Relaxed point defects in KPt6AgB2 (P6/mmm)

Each is one defect in a periodic cell, named by the atoms that it adds and removes. Nearby atoms may have rearranged, and its site needn't be the most stable one. Unless it was free, the lattice is the bulk crystal's, which may come from another functional.

One interstitial H atom (Ag4B8HK4Pt24), relaxed in r2SCAN with the lattice free:
41
Lattice="-2.7159 5.0294 5.6836 2.9029 -4.6844 5.4845 8.606 5.1844 11.4574" pbc="T T T"
Pt 1.505 -2.24 4.077
Pt -1.304 2.606 4.174
B 2.888 -1.456 5.579
B 2.864 1.767 5.691
B 0.077 3.394 5.681
Pt 4.278 -2.287 7.026
Pt 2.86 0.133 7.081
Pt 1.47 2.577 7.13
Pt 4.27 2.582 7.158
Pt 0.074 4.996 7.181
Ag 5.56 0.37 8.485
Ag 2.943 5.104 8.577
Pt 4.391 -2.085 9.717
Pt 2.96 0.343 9.77
Pt 1.581 2.779 9.815
Pt 4.392 2.766 9.859
Pt 0.193 5.213 9.868
B 2.959 1.935 11.25
K 5.796 0.321 11.263
B 5.806 3.55 11.328
K 2.985 5.177 11.374
K 8.595 5.174 11.453
Pt 4.368 2.719 12.731
Pt 8.598 0.307 12.765
Pt 7.198 2.733 12.791
Pt 5.783 5.163 12.859
Pt 4.382 7.596 12.904
H 4.701 4.038 13.955
Ag 8.637 5.259 14.247
Pt 8.704 0.51 15.451
Pt 7.302 2.928 15.496
Pt 4.488 2.959 15.469
Pt 5.913 5.379 15.566
Pt 4.494 7.787 15.587
B 8.698 2.125 16.928
B 5.904 3.737 16.962
K 8.695 5.347 17.039
B 5.895 6.972 17.04
Pt 10.082 2.885 18.433
Pt 7.273 7.765 18.538
Ag 8.725 5.433 19.83
